Relaxed structures: amorphous Co59B30Zr11

A learned potential made each cell by melting and quenching, and DFT then relaxed it at 0 K.

A cell of the glass, with its volume free (B30Co58Zr11), relaxed in r2SCAN:
99
Lattice="10.0701 0 0 0 10.0701 0 0 0 10.0701" pbc="T T T"
Co 5.642 3.57 0.001
B 0.937 2.049 0.249
B 8.424 5.698 0.23
Co 4.005 6.134 0.272
Co 3.333 3.869 0.464
B 7.606 3.923 0.47
Co 5.01 8.484 0.586
B 3.263 9.663 0.693
Co 5.2 1.008 0.751
Co 2.871 1.632 0.912
B 2.143 5.378 0.929
Co 6.456 5.945 0.944
Co 0.22 5.968 0.91
Co 7.362 9.637 1.062
Co 8.512 7.448 1.356
Zr 8.77 1.795 1.517
Co 1.102 3.611 1.5
B 4.822 4.726 1.491
Co 1.352 9.923 1.633
B 6.491 3.887 1.908
B 6.559 7.841 1.852
B 9.331 9.44 1.863
B 4.861 6.763 1.958
Co 8.497 4.666 2.075
B 1.746 6.56 2.095
Co 3.115 7.959 2.124
B 5.835 9.499 2.315
Co 4.601 2.895 2.414
Co 3.914 0.088 2.607
Co 0.461 7.981 2.641
Co 2.997 4.969 2.71
Co 6.286 1.315 2.932
Co 1.98 1.805 3.043
Co 0.468 5.417 3.228
Co 5.437 5.233 3.256
Co 7.395 6.538 3.347
Co 9.739 3.047 3.516
Co 5.264 7.884 3.515
Co 10.066 0.512 3.556
B 1.567 3.72 3.618
B 3.257 3.241 3.817
Co 7.146 3.336 3.811
Zr 7.838 9.094 3.787
Co 2.064 9.538 3.919
B 9.365 6.944 4.129
B 5.418 9.862 4.08
B 8.375 1.665 4.173
Co 8.646 5.018 4.548
Zr 2.356 6.911 4.46
B 3.968 8.893 4.593
Co 4.964 3.365 4.92
B 4.191 5.16 4.932
B 6.293 7.182 5.013
Co 0.175 8.52 4.99
B 0.473 4.213 5.072
Co 6.763 1.09 5.239
Zr 3.681 1.194 5.188
Co 1.039 2.111 5.344
Co 6.373 5.219 5.34
Co 2.499 4.17 5.376
B 1.128 0.101 5.697
Co 9.085 0.551 5.769
Co 8.895 3.013 5.802
Co 4.428 6.917 5.804
Co 8.078 7.346 5.813
Co 0.257 6.129 5.867
Co 5.79 8.933 5.929
Co 2.8 8.762 6.316
B 7.771 9.274 6.37
B 2.277 2.765 6.848
Co 8.346 5.259 6.809
Zr 6.61 3.085 6.915
Co 0.658 4.071 7.18
Co 6.246 6.354 7.237
Co 2.097 0.81 7.284
Co 2.073 6.666 7.27
Zr 0.084 8.621 7.439
Co 4.236 2.262 7.479
Co 6.962 0.472 7.617
Zr 3.879 4.742 7.618
B 8.771 3.722 7.915
Zr 9.815 1.606 8.039
Co 4.289 7.332 8.164
Zr 4.235 9.882 8.373
Co 9.672 6.151 8.568
Co 2.157 2.735 8.85
Co 7.302 4.948 8.848
B 5.69 1.793 8.899
Zr 7.279 7.959 8.994
Co 1.67 5.065 9.141
B 5.579 5.977 9.144
Co 7.612 2.323 9.23
B 8.159 0.302 9.319
Co 1.61 0.29 9.459
B 6.452 0.281 9.502
B 4.105 2.309 9.491
Co 9.564 3.847 9.74
Zr 1.965 7.704 9.826
Co 9.655 9.275 9.994

A cell of the glass, with its volume free (B30Co60Zr11), relaxed in r2SCAN:
101
Lattice="10.1473 0 0 0 10.1473 0 0 0 10.1473" pbc="T T T"
Co 6.384 4.059 0.201
Co 0.23 2.395 0.336
Co 2.728 2.884 0.679
Co 5.826 8.466 0.725
Co 8.017 9.774 0.651
B 4.452 3.914 0.819
Co 7.933 1.959 0.893
B 1.457 8.849 0.873
Co 7.137 6.283 1.015
Co 3.365 7.985 1.005
Co 3.254 5.457 1.095
Co 5.26 2 1.231
Co 8.655 4.272 1.248
B 9.41 6.23 1.287
Co 1.186 6.967 1.275
Co 3.962 0.09 1.409
Co 1.561 0.627 1.423
B 9.603 0.73 1.507
B 5.455 5.254 1.552
B 6.173 0.043 1.722
Co 9.911 8.883 1.995
Zr 0.975 4.408 2.294
Co 6.876 3.174 2.54
Co 4.904 6.951 2.481
B 4.994 8.978 2.621
Co 9.366 2.446 2.723
B 8.299 5.843 2.662
Co 4.409 4.013 2.841
Co 7.932 0.63 2.955
Co 2.643 6.277 3.098
Zr 7.361 8.226 3.09
Zr 2.635 1.931 3.303
Co 9.939 6.759 3.278
Co 0.372 0.533 3.434
Co 6.519 5.438 3.399
Zr 2.395 8.799 3.442
Zr 5.346 1.026 3.815
Co 8.672 4.334 3.926
B 5.856 3.728 4.29
Co 2.494 4.468 4.527
Co 0.618 2.79 4.598
Co 9.769 8.761 4.605
B 0.302 4.8 4.696
B 7.373 0.056 4.839
Co 7.435 2.39 4.78
B 4.145 3.45 4.76
Co 5.399 8.755 4.827
Co 1.269 6.579 4.977
Zr 4.645 6.285 5.098
Co 9.169 0.891 5.311
Co 3.436 9.953 5.498
Co 1.247 0.465 5.685
Zr 8.575 6.357 5.798
Co 2.973 2.219 5.976
Co 5.36 2.586 6.03
Co 6.683 4.652 5.959
Co 7.444 8.826 6.189
Co 9.099 3.353 6.254
Co 2.082 8.254 6.343
Co 1.227 4.382 6.419
B 2.452 5.889 6.391
B 0.982 2.326 6.565
Co 3.81 4.406 6.695
B 4.096 8.371 6.655
B 7.173 2.904 6.776
Co 7.762 1.071 7.114
Zr 5.199 0.354 7.232
Co 0.818 6.601 7.431
Co 5.776 7.546 7.373
Zr 9.758 9.033 7.416
B 9.798 4.918 7.465
B 5.173 5.574 7.729
Co 3.499 6.737 7.754
Co 2.187 0.048 7.875
B 4.071 2.666 7.861
B 0.349 3.402 7.866
B 7.822 7.562 7.937
Co 10.14 1.435 8.023
Co 5.825 3.689 8.019
Co 2.136 2.716 8.335
B 9.067 6.261 8.3
Co 7.036 5.765 8.528
Co 7.046 9.312 8.714
Zr 8.378 3.429 8.834
B 8.459 0.682 9.004
Co 4.217 8.785 8.992
Co 3.744 4.515 9.098
Co 1.73 8.033 9.113
Co 6.496 1.58 9.266
Co 3.868 1.154 9.35
Zr 1.008 5.113 9.493
B 6.92 7.51 9.527
B 1.739 1.254 9.578
B 4.813 2.873 9.554
B 3.029 6.594 9.681
Co 5.061 6.433 9.807
Co 0.147 9.983 9.837
B 8.619 5.687 9.933
Co 9.255 7.687 9.889
B 5.499 0.072 10.021
B 2.532 9.79 9.951

A cell of the glass, with its volume free (B30Co58Zr11), relaxed in r2SCAN:
99
Lattice="10.0658 0 0 0 10.0658 0 0 0 10.0658" pbc="T T T"
Co 9.437 3.869 0.027
B 3.899 5.803 0.022
Zr 8.388 9.758 0.132
Co 2.26 4.635 0.551
Co 2.441 0.249 0.735
Co 0.262 1.681 0.708
Co 0.244 5.986 0.941
Zr 5.899 7.624 1.01
B 9.873 7.899 1.03
B 1.871 2.751 1.164
Co 6.083 3.247 1.152
Zr 2.444 7.496 1.241
Co 8.089 5.018 1.491
Co 3.772 2.628 1.606
B 4.105 9.239 1.569
B 6.788 1.329 1.828
Co 8.362 2.496 1.889
Co 4.241 5.271 1.92
Co 0.371 9.575 1.972
Co 0.401 3.792 2.132
Co 8.34 7.53 2.209
B 3.762 0.729 2.279
B 1.476 5.534 2.48
Co 1.817 1.458 2.749
Co 5.608 10.059 2.736
B 9.783 1.327 2.757
B 9.423 5.792 2.837
Co 8.051 0.031 2.871
Co 0.601 7.379 3.028
B 4.765 3.599 3.131
Co 4.597 7.761 3.053
Co 2.578 3.94 3.228
Co 2.628 9.207 3.249
Zr 6.497 5.557 3.285
Co 6.449 2.594 3.448
B 6.838 8.418 3.391
Co 8.617 4.095 3.716
Co 2.826 6.433 3.712
B 9.24 8.593 3.715
Co 3.942 1.859 3.967
B 4.131 4.996 4.025
Co 0.637 2.677 4.221
Co 0.379 0.043 4.387
Co 0.735 5.186 4.398
Co 8.591 1.738 4.483
Co 8.755 6.739 4.567
B 3.616 7.849 4.936
Co 5.491 8.682 4.949
B 2.095 1.363 5.093
B 7.41 3.314 5.091
Co 5.054 6.365 5.146
Co 8.03 9.147 5.209
Zr 6.136 0.993 5.442
B 6.895 7.284 5.43
Co 3.291 9.785 5.481
Zr 1.119 7.651 5.561
Co 2.241 3.353 5.802
Co 7.507 5.279 5.842
B 3.803 1.739 5.943
Co 9.506 3.885 5.879
Zr 5.176 3.825 5.958
Co 3.044 5.6 5.978
B 1.397 0.001 6.176
B 8.607 0.66 6.225
Co 0.25 1.656 6.382
B 1.199 5.082 6.401
B 6.352 8.685 6.683
Co 7.937 2.414 6.837
Co 9.634 5.885 7.008
Co 4.054 7.683 6.99
Co 8.129 7.664 7.027
Co 2.456 1.338 7.226
Co 9.818 9.447 7.19
Co 5.974 6.124 7.394
Co 4.717 9.938 7.46
Co 7.322 0.1 7.719
Co 2.216 9.024 7.678
B 6.358 1.855 7.917
Co 4.497 2.339 7.856
B 10.036 7.628 7.85
B 9.085 1.152 8.049
Co 7.696 4.401 7.999
Zr 0.72 3.389 8.192
Co 3.898 4.654 8.359
Zr 2.012 6.378 8.436
Co 6.159 8.171 8.629
Co 0.867 0.683 8.843
B 4.594 6.757 8.835
B 3.061 0.434 8.855
B 6.057 3.243 9.039
Co 7.823 2.089 9.342
Zr 8.407 6.554 9.381
Co 3.822 8.634 9.44
Co 2.746 2.369 9.471
Co 0.624 8.485 9.497
Co 5.873 5.283 9.799
B 4.453 3.38 9.869
B 7.466 4.004 9.949
Zr 5.236 0.814 10.048

A cell of the glass, with its volume free (B30Co60Zr11), relaxed in r2SCAN:
101
Lattice="10.1532 0 0 0 10.1532 0 0 0 10.1532" pbc="T T T"
Co 8.799 1.061 0.313
Co 3.471 8.523 0.272
B 4.137 0.355 0.426
B 2.277 0.202 0.547
Co 5.074 3.313 0.77
Co 2.427 6.398 0.866
B 4.907 7.214 1.029
B 1.718 4.075 1.145
B 0.317 6.918 1.084
Co 7.353 2.811 1.207
Co 5.934 5.466 1.243
Zr 8.375 5.438 1.32
Co 5.579 9.228 1.261
Co 3 2.204 1.392
Co 9.866 3.143 1.423
B 7.153 0.645 1.526
Zr 8.566 8.747 1.528
Co 1.356 8.677 1.66
Co 0.826 0.886 1.904
Co 0.597 5.253 2.243
Co 3.259 10.08 2.321
B 6.16 3.912 2.498
Co 3.678 7.799 2.529
Zr 3.827 5.013 2.629
Co 8.621 1.327 2.684
Co 6.133 7.329 2.678
B 1.857 6.872 2.78
Zr 5.246 1.615 3.016
Co 1.804 3.29 3.031
Co 10.029 7.373 3.102
B 0.046 2.344 3.222
Co 7.011 9.742 3.241
B 6.679 5.361 3.393
B 5.116 9.14 3.36
Co 7.87 3.514 3.539
Co 1.882 8.707 4.038
B 0.235 3.899 4.143
Co 8.972 5.519 4.097
B 3.001 6.86 4.149
B 3.89 9.935 4.315
B 7.58 1.173 4.362
B 3.584 3.25 4.426
Co 5.479 3.926 4.445
Co 1.496 5.566 4.354
Zr 1.884 1.153 4.533
Co 7.43 7.366 4.591
B 5.68 5.948 4.744
Zr 9.233 9.522 4.709
Co 4.659 7.691 4.791
Co 9.289 2.158 4.932
Co 3.748 5.389 5.398
Co 0.221 7.26 5.394
Co 4.329 1.688 5.528
Co 2.007 3.551 5.547
Co 6.849 2.376 5.703
Zr 5.996 9.823 5.733
Co 7.31 4.826 5.786
B 1.191 9.02 5.887
Co 2.491 7.349 6.045
Co 9.926 4.667 6.126
B 8.459 3.193 6.327
B 1.845 5.461 6.284
Co 3.089 9.75 6.298
Co 8.538 6.737 6.505
B 4.307 8.318 6.656
Co 8.363 0.744 6.785
B 7.853 8.714 6.78
Co 0.775 0.39 7.164
Co 2.439 1.951 7.219
Co 0.09 2.562 7.155
Zr 4.674 3.645 7.155
Zr 5.848 6.663 7.194
B 4.14 0.922 7.438
B 3.299 5.797 7.411
B 1.627 8.628 7.556
Co 9.681 8.673 7.582
Co 6.055 1.411 7.711
Co 0.653 6.434 7.692
Co 1.856 4.28 7.844
B 10.081 4.372 8.222
Co 3.332 7.661 8.212
B 7.84 7.718 8.23
B 9.366 0.762 8.459
Co 8.396 5.61 8.483
Co 4.986 9.453 8.58
Co 2.609 10.047 8.73
Zr 8.123 2.933 8.755
Co 7.57 9.667 8.769
B 2.397 5.903 8.993
B 5.769 2.761 9.178
Co 3.975 1.858 9.263
Co 6.274 4.746 9.253
Co 1.348 7.793 9.476
Zr 1.124 2.249 9.57
Co 4.433 6.176 9.562
Co 9.229 7.433 9.631
Co 0.329 9.819 9.726
Co 3.098 4.156 9.903
Co 0.568 5.195 9.905
Co 6.682 7.372 9.905
Co 6.097 1.014 10.132
